Relaxed structures from a DFT study of one Al atom on free-standing pristine monolayer 1T-HfSe2

They can include metastable forms and reference structures, such as a clean host or a free molecule. Learned potentials proposed many of the starting structures, and made any amorphous part.

A slab (AlHf16Se32, net moment 1 μB), relaxed in r2SCAN+rVV10:
49
Lattice="15.019 0 0 -7.5095 13.0068 0 0 0 17" pbc="T T F"
Se 0.955 2.711 6.109
Se 8.431 2.721 6.136
Se 12.191 2.717 6.126
Se 6.573 5.942 6.137
Se -0.935 5.962 6.124
Se 2.828 5.956 6.148
Se 10.312 5.955 6.147
Se -2.816 9.214 6.123
Se 0.943 9.217 6.135
Se 4.701 9.198 6.115
Se 8.447 9.2 6.125
Se -4.683 12.48 6.108
Se -0.938 12.482 6.146
Se 2.808 12.481 6.115
Se 6.575 12.469 6.125
Se 4.715 2.724 6.152
Hf -0.936 1.658 7.629
Hf -6.55 11.366 7.625
Hf 4.667 11.372 7.624
Hf 2.848 1.649 7.659
Hf 6.566 1.621 7.738
Hf 10.273 1.654 7.656
Hf -2.817 4.886 7.683
Hf 0.938 4.891 7.69
Hf 4.68 4.876 7.734
Hf 8.454 4.885 7.738
Hf -4.686 8.128 7.686
Hf -0.946 8.13 7.685
Hf 2.806 8.128 7.691
Hf 6.563 8.073 7.657
Hf -2.812 11.384 7.687
Hf 0.925 11.373 7.688
Se 0.923 0.534 9.248
Se -0.945 3.775 9.233
Se -2.819 7.045 9.244
Se -4.714 10.305 9.231
Se 2.827 10.306 9.231
Se 4.672 0.536 9.266
Se 8.464 0.538 9.252
Se 12.221 0.528 9.257
Se 2.802 3.78 9.265
Se 6.565 3.793 9.277
Se 10.337 3.779 9.262
Se 0.936 7.044 9.256
Se 4.697 7.063 9.254
Se 8.439 7.063 9.264
Se -0.941 10.298 9.254
Se 6.57 10.322 9.255
Al 6.566 12.463 10.892

A slab (AlHf16Se32, net moment 1 μB), relaxed in r2SCAN+rVV10:
49
Lattice="15.019 0 0 -7.5095 13.0068 0 0 0 17" pbc="T T F"
Se 0.988 2.729 6.062
Se 4.721 2.729 6.143
Se 8.427 2.731 6.146
Se 12.162 2.732 6.066
Se -0.932 5.95 6.146
Se 2.848 5.965 6.141
Se 10.296 5.966 6.14
Se -2.819 9.206 6.143
Se 0.949 9.208 6.141
Se 4.706 9.182 6.144
Se 8.444 9.179 6.14
Se 6.577 12.414 6.055
Se -4.692 12.466 6.135
Se -0.934 12.472 6.142
Se 2.829 12.466 6.145
Se 6.577 5.958 6.172
Hf -0.939 1.626 7.449
Hf 6.565 1.62 7.72
Hf 10.281 1.65 7.655
Hf 2.845 1.651 7.657
Hf 0.977 4.903 7.665
Hf 4.698 4.884 7.739
Hf 8.429 4.89 7.746
Hf 12.157 4.903 7.654
Hf -4.692 8.14 7.715
Hf -0.94 8.137 7.694
Hf 2.812 8.133 7.72
Hf 6.563 8.116 7.74
Hf 4.692 11.338 7.663
Hf 8.439 11.34 7.653
Hf -2.822 11.385 7.687
Hf 0.931 11.374 7.694
Se 0.888 0.57 9.193
Se 12.248 0.572 9.194
Se -0.942 3.739 9.196
Se -2.816 7.028 9.249
Se 4.667 0.547 9.252
Se 8.464 0.55 9.251
Se 2.793 3.783 9.259
Se 6.564 3.787 9.294
Se 10.344 3.783 9.256
Se 0.926 7.031 9.254
Se 4.68 7.054 9.292
Se 8.451 7.055 9.289
Se -4.713 10.316 9.252
Se -0.944 10.3 9.256
Se 2.824 10.316 9.256
Se 6.569 10.324 9.257
Al 14.068 1.638 10.945

A slab (AlHf16Se32, net moment 1 μB), relaxed in r2SCAN+rVV10:
49
Lattice="15.019 0 0 -7.5095 13.0068 0 0 0 17" pbc="T T F"
Se 4.696 2.713 6.047
Se 0.855 2.722 6.076
Se 12.144 2.713 6.136
Se 0.892 9.188 6.143
Se 8.42 9.164 6.136
Se -4.726 12.389 6.078
Se 8.433 2.714 6.152
Se 2.771 5.933 6.152
Se 6.565 5.949 6.153
Se 10.285 5.94 6.185
Se -1.007 5.95 6.16
Se -2.862 9.163 6.16
Se 4.66 9.187 6.151
Se -0.988 12.442 6.151
Se 6.535 12.446 6.157
Se 2.775 12.452 6.151
Hf 2.775 1.604 7.449
Hf 6.566 1.628 7.657
Hf 10.284 1.599 7.724
Hf 13.995 1.634 7.666
Hf 0.861 4.88 7.673
Hf 4.69 4.876 7.658
Hf 8.421 4.864 7.75
Hf -0.975 8.11 7.732
Hf 2.778 8.115 7.701
Hf 6.525 8.11 7.725
Hf -2.855 11.317 7.674
Hf 8.41 11.308 7.668
Hf 0.905 11.36 7.7
Hf 4.652 11.359 7.696
Hf 12.15 4.865 7.752
Hf 10.286 8.094 7.752
Se 0.953 0.552 9.204
Se 4.606 0.554 9.198
Se 2.781 3.716 9.198
Se 8.386 0.528 9.268
Se 12.181 0.522 9.256
Se -0.959 3.758 9.265
Se 6.508 3.759 9.256
Se 10.282 3.762 9.296
Se -2.849 7.029 9.314
Se 0.907 7.004 9.261
Se 4.649 7.001 9.268
Se 8.397 7.027 9.296
Se -4.736 10.3 9.265
Se -0.992 10.294 9.261
Se 2.777 10.277 9.262
Se 6.54 10.292 9.256
Al 2.761 1.596 10.953

A slab (AlHf16Se32, net moment 1 μB), relaxed in r2SCAN+rVV10:
49
Lattice="15.019 0 0 -7.5095 13.0068 0 0 0 17" pbc="T T F"
Se 0.97 2.729 6.849
Se -0.941 5.954 6.849
Se 2.833 5.952 6.843
Se 10.303 5.951 6.843
Se -2.826 9.218 6.849
Se 0.945 9.219 6.85
Se -0.94 12.489 6.843
Se 4.714 2.724 6.851
Se 8.423 2.723 6.851
Se 12.166 2.728 6.85
Se 6.569 5.937 6.852
Se 4.693 9.177 6.853
Se 8.445 9.175 6.851
Se -4.663 12.486 6.85
Se 2.782 12.486 6.852
Se 6.569 12.465 7.306
Hf 2.918 1.688 8.423
Hf 10.217 1.688 8.424
Hf -0.941 1.968 8.362
Hf 0.975 4.947 8.423
Hf 12.161 4.946 8.423
Hf 6.569 8.009 8.425
Hf -4.656 8.063 8.424
Hf -0.941 8.131 8.353
Hf 2.776 8.063 8.425
Hf -6.278 11.209 8.363
Hf 4.395 11.213 8.365
Hf -2.741 11.383 8.423
Hf 0.858 11.382 8.425
Hf 6.568 1.642 8.467
Hf 4.704 4.871 8.466
Hf 8.433 4.872 8.467
Al 6.571 12.466 9.863
Se 4.688 0.534 10.004
Se 8.448 0.534 10.004
Se 2.805 3.797 10.003
Se 6.568 3.795 10.034
Se 10.333 3.797 10.005
Se -0.941 3.873 10.045
Se -2.795 7.059 10
Se 0.913 7.059 10
Se 4.685 7.052 10.005
Se 8.453 7.052 10.005
Se -4.627 10.259 10.046
Se -0.941 10.272 10
Se 2.746 10.259 10.048
Se 1.035 0.601 10.155
Se 12.104 0.598 10.155
Se 6.572 10.185 10.157

A slab (AlHf16Se32, net moment 1 μB), relaxed in r2SCAN+rVV10:
49
Lattice="15.019 0 0 -7.5095 13.0068 0 0 0 17" pbc="T T F"
Se 12.201 2.824 6.846
Se 2.717 12.41 6.847
Se 6.667 12.409 6.847
Se 1.002 2.749 6.954
Se 4.691 2.737 6.998
Se 8.381 2.748 6.954
Se 2.837 5.949 6.998
Se 6.546 5.949 6.997
Se -0.935 5.956 6.993
Se 10.318 5.956 6.993
Se 4.691 9.139 6.955
Se -2.818 9.214 6.962
Se 0.945 9.213 6.994
Se 8.438 9.213 6.993
Se -4.699 12.474 6.993
Se -0.938 12.474 6.994
Al 12.201 0.543 7.138
Hf -4.682 8.138 8.529
Hf -0.954 8.138 8.53
Hf -2.818 11.366 8.53
Hf 2.892 1.626 8.573
Hf 6.491 1.626 8.573
Hf -0.646 1.798 8.641
Hf 10.028 1.797 8.641
Hf 0.975 4.946 8.573
Hf 4.692 4.879 8.645
Hf 8.408 4.946 8.573
Hf -2.818 5 8.576
Hf 2.774 8.064 8.573
Hf 6.609 8.063 8.573
Hf 4.691 11.041 8.641
Hf -6.467 11.321 8.576
Hf 0.831 11.322 8.577
Se 12.202 0.544 9.696
Se 0.971 0.522 10.15
Se 2.806 3.79 10.147
Se 6.577 3.79 10.147
Se 10.324 3.835 10.149
Se -2.818 7.074 10.146
Se 4.692 7.056 10.147
Se -4.672 10.284 10.146
Se -0.965 10.284 10.147
Se 6.604 10.278 10.15
Se 4.691 0.52 10.153
Se 8.411 0.523 10.15
Se -0.941 3.835 10.15
Se 0.917 7.058 10.154
Se 8.466 7.058 10.153
Se 2.779 10.278 10.151

A slab (AlHf16Se32, net moment 1 μB), relaxed in r2SCAN+rVV10:
49
Lattice="15.019 0 0 -7.5095 13.0068 0 0 0 17" pbc="T T F"
Se 11.961 2.862 6.563
Se 6.579 12.182 6.563
Se 8.319 2.767 6.794
Se 4.677 9.076 6.794
Se -2.822 9.212 6.834
Se 0.933 9.158 6.838
Se 2.766 12.438 6.751
Se -0.992 12.491 6.838
Se 6.496 5.921 6.944
Se 10.293 5.954 6.881
Se 8.423 9.192 6.881
Se 4.614 2.726 7.009
Se -0.892 5.87 6.971
Se 2.789 5.887 7.008
Se -4.752 12.555 6.972
Al 13.529 1.31 7.319
Se 0.758 2.608 7.398
Hf 10.175 1.669 8.242
Hf 4.653 11.232 8.242
Hf 0.944 11.386 8.332
Hf 12.132 4.945 8.439
Hf 10.305 8.12 8.393
Hf -0.944 8.169 8.406
Hf 8.469 11.289 8.439
Hf -2.787 11.36 8.406
Hf 6.551 1.61 8.466
Hf 8.371 4.872 8.482
Hf 2.79 8.124 8.466
Hf 6.526 8.069 8.482
Hf 4.634 4.846 8.609
Hf 2.924 1.578 8.666
Hf 0.95 4.998 8.666
Se 12.388 0.651 9.548
Hf -0.397 1.941 9.721
Se 8.51 0.519 9.926
Se 10.339 3.707 9.927
Se 2.825 10.365 9.926
Se 6.5 10.356 9.927
Se 8.447 7.047 10.009
Se -2.854 7.086 9.969
Se -4.68 10.247 9.969
Se -0.925 10.307 9.963
Se 4.816 0.457 10.098
Se 6.601 3.763 10.076
Se 4.68 7.09 10.076
Se 0.925 7.197 10.098
Se 2.797 3.785 10.228
Se 1.302 0.25 10.437
Se -1.012 4.258 10.437

A slab (AlHf16Se32, net moment 1 μB), relaxed in r2SCAN+rVV10:
49
Lattice="15.019 0 0 -7.5095 13.0068 0 0 0 17" pbc="T T F"
Se 1.165 2.868 6.573
Se 6.56 12.18 6.553
Se 4.812 2.768 6.801
Se 8.454 9.076 6.796
Se -2.817 9.156 6.84
Se 0.932 9.21 6.835
Se -4.651 12.446 6.755
Se -0.894 12.496 6.826
Se 2.839 5.954 6.876
Se 4.714 9.191 6.882
Se 8.52 2.732 7.019
Se -0.997 5.877 6.983
Se 6.63 5.921 6.955
Se 10.344 5.89 7.001
Se 2.869 12.565 6.97
Al -0.402 1.306 7.316
Se 12.377 2.619 7.395
Hf 2.963 1.659 8.235
Hf 8.499 11.229 8.233
Hf -2.809 11.365 8.331
Hf 1.007 4.936 8.45
Hf 2.831 8.12 8.392
Hf -0.929 8.151 8.41
Hf 4.669 11.298 8.432
Hf 0.92 11.354 8.395
Hf 6.586 1.611 8.467
Hf 4.752 4.878 8.497
Hf -4.674 8.123 8.469
Hf 6.604 8.083 8.486
Hf 8.487 4.868 8.606
Hf 10.211 1.587 8.669
Hf -2.844 5.003 8.681
Se 0.744 0.646 9.545
Hf 13.535 1.949 9.716
Se 4.631 0.515 9.915
Se 2.803 3.694 9.929
Se 6.644 10.35 9.92
Se -4.699 10.366 9.934
Se 4.7 7.045 10.01
Se 0.979 7.088 9.976
Se 2.801 10.244 9.977
Se -0.946 10.309 9.954
Se 8.331 0.454 10.091
Se 6.544 3.757 10.091
Se 8.463 7.087 10.081
Se -2.799 7.196 10.102
Se 10.347 3.771 10.226
Se 11.848 0.242 10.424
Se -0.863 4.262 10.447

A slab (AlHf16Se32, net moment 1 μB), relaxed in r2SCAN+rVV10:
49
Lattice="15.019 0 0 -7.5095 13.0068 0 0 0 17" pbc="T T F"
Se 3.268 6.236 6.236
Se 1.072 2.832 6.328
Se 4.825 2.674 6.556
Se -4.781 12.312 6.595
Se 6.724 5.929 6.746
Se 0.85 9.143 6.67
Se 4.785 9.205 6.736
Se -0.98 12.395 6.655
Se -2.857 9.063 6.756
Se 8.446 9.123 6.791
Se 6.4 12.349 6.836
Se 8.556 2.654 6.881
Se 2.796 12.475 6.853
Se 10.373 5.807 7.021
Se -1.14 5.626 7.063
Se 12.422 2.602 7.427
Hf 1.39 5.194 7.447
Hf 2.828 1.591 7.893
Hf 4.814 4.858 8.121
Hf 6.528 1.535 8.246
Hf 2.857 8.186 8.173
Hf -2.833 11.326 8.219
Hf 0.894 11.302 8.237
Hf -0.954 8.077 8.33
Hf 8.449 11.28 8.274
Hf 6.571 8.092 8.396
Hf 10.31 8.055 8.419
Hf 4.578 11.204 8.42
Hf 8.431 4.818 8.482
Hf 10.205 1.514 8.566
Al 13.61 0.774 8.696
Hf -0.185 3.126 8.729
Hf 12.043 4.815 8.961
Se 2.556 3.824 9.393
Se 1.049 6.832 9.545
Se 0.92 0.699 9.627
Se 4.567 0.548 9.691
Se 4.645 6.929 9.76
Se -1.005 10.247 9.824
Se 8.293 0.38 9.926
Se 6.39 3.715 9.851
Se 2.651 10.119 9.894
Se 6.589 10.234 9.924
Se -4.73 10.346 9.877
Se 8.413 7.02 9.992
Se -2.819 7.204 10.062
Se 11.96 0.176 10.23
Se 10.069 3.635 10.215
Se -1.317 4.005 10.764

A slab (AlHf16Se32, net moment 1 μB), relaxed in r2SCAN+rVV10:
49
Lattice="15.019 0 0 -7.5095 13.0068 0 0 0 17" pbc="T T F"
Se 1.306 2.489 6.235
Se 6.371 12.072 6.772
Se -4.708 12.165 6.785
Se 4.829 2.789 6.937
Se -0.947 12.423 7.008
Se 8.506 2.705 7.123
Se -2.798 9.019 7.148
Se 4.618 8.984 7.108
Se 8.38 9 7.075
Se 2.749 12.451 7.078
Se 6.556 5.882 7.176
Se 0.859 9.116 7.241
Se 10.39 5.857 7.309
Se 12.347 2.773 7.376
Se 2.571 5.953 7.455
Se -0.786 5.755 7.607
Hf 2.838 1.457 8.037
Al 13.576 0.793 8.306
Hf -0.02 3.03 8.271
Hf 8.407 11.223 8.435
Hf -2.863 11.339 8.517
Hf 6.51 1.578 8.58
Hf 4.593 11.196 8.583
Hf 0.902 11.365 8.605
Hf 10.233 1.579 8.728
Hf 4.651 4.841 8.669
Hf 8.405 4.839 8.78
Hf 10.264 8.05 8.753
Hf 6.52 8.054 8.764
Hf 2.84 8.196 8.828
Hf -1.021 8.226 8.879
Hf 12.163 4.872 9.107
Se 0.734 0.679 9.574
Hf 0.983 5.429 9.553
Se 2.622 3.452 9.934
Se 4.532 0.508 9.977
Se 6.586 10.286 10.149
Se -4.798 10.364 10.119
Se 12.184 0.34 10.166
Se 8.367 0.498 10.209
Se 6.457 3.685 10.243
Se 4.673 6.935 10.331
Se 8.405 6.977 10.345
Se -1.048 10.416 10.255
Se 2.758 10.375 10.266
Se 10.233 3.645 10.405
Se -2.917 7.144 10.444
Se -0.904 3.973 10.672
Se 0.946 7.577 10.765

A slab (AlHf16Se32, net moment 1 μB), relaxed in r2SCAN+rVV10:
49
Lattice="15.019 0 0 -7.5095 13.0068 0 0 0 17" pbc="T T F"
Se 8.351 8.767 6.553
Se -4.359 12.788 6.574
Se -2.86 9.259 6.774
Se 10.287 5.833 6.899
Se -0.975 5.942 6.918
Se 0.945 9.273 6.908
Se -0.842 12.576 6.908
Se 8.435 2.721 7.047
Se 4.687 2.785 7.021
Se 6.51 5.94 7.022
Se 2.787 5.985 6.99
Se 0.844 2.679 7.08
Se 12.188 2.664 7.067
Se 4.685 9.336 7.071
Se 2.858 12.516 7.085
Hf -6.045 11.08 7.282
Se 6.747 12.382 7.457
Hf 10.333 8.026 8.317
Hf -2.722 11.443 8.329
Hf -0.999 8.162 8.392
Hf 0.885 4.948 8.514
Hf 12.162 4.907 8.533
Hf 6.482 8.092 8.549
Hf 2.737 8.153 8.503
Hf 0.903 11.419 8.533
Hf 2.82 1.733 8.568
Hf 6.569 1.676 8.604
Hf 4.657 4.91 8.607
Hf 8.418 4.878 8.591
Hf 10.298 1.663 8.669
Hf -1.009 1.801 8.768
Hf 4.527 11.371 8.765
Se -4.888 10.412 9.603
Al 7.892 11.722 9.685
Se 4.622 0.464 10.029
Se -2.855 7.141 9.998
Se 0.859 7.109 10.044
Se 8.487 7.153 10.017
Se -1.032 10.297 9.981
Se 2.776 3.839 10.119
Se 4.65 7.075 10.124
Se 8.383 0.533 10.174
Se 12.14 0.583 10.245
Se 6.558 3.819 10.164
Se 10.306 3.874 10.162
Se -0.965 3.953 10.204
Se 2.677 10.261 10.199
Se 0.93 0.849 10.447
Se 6.324 10.162 10.428
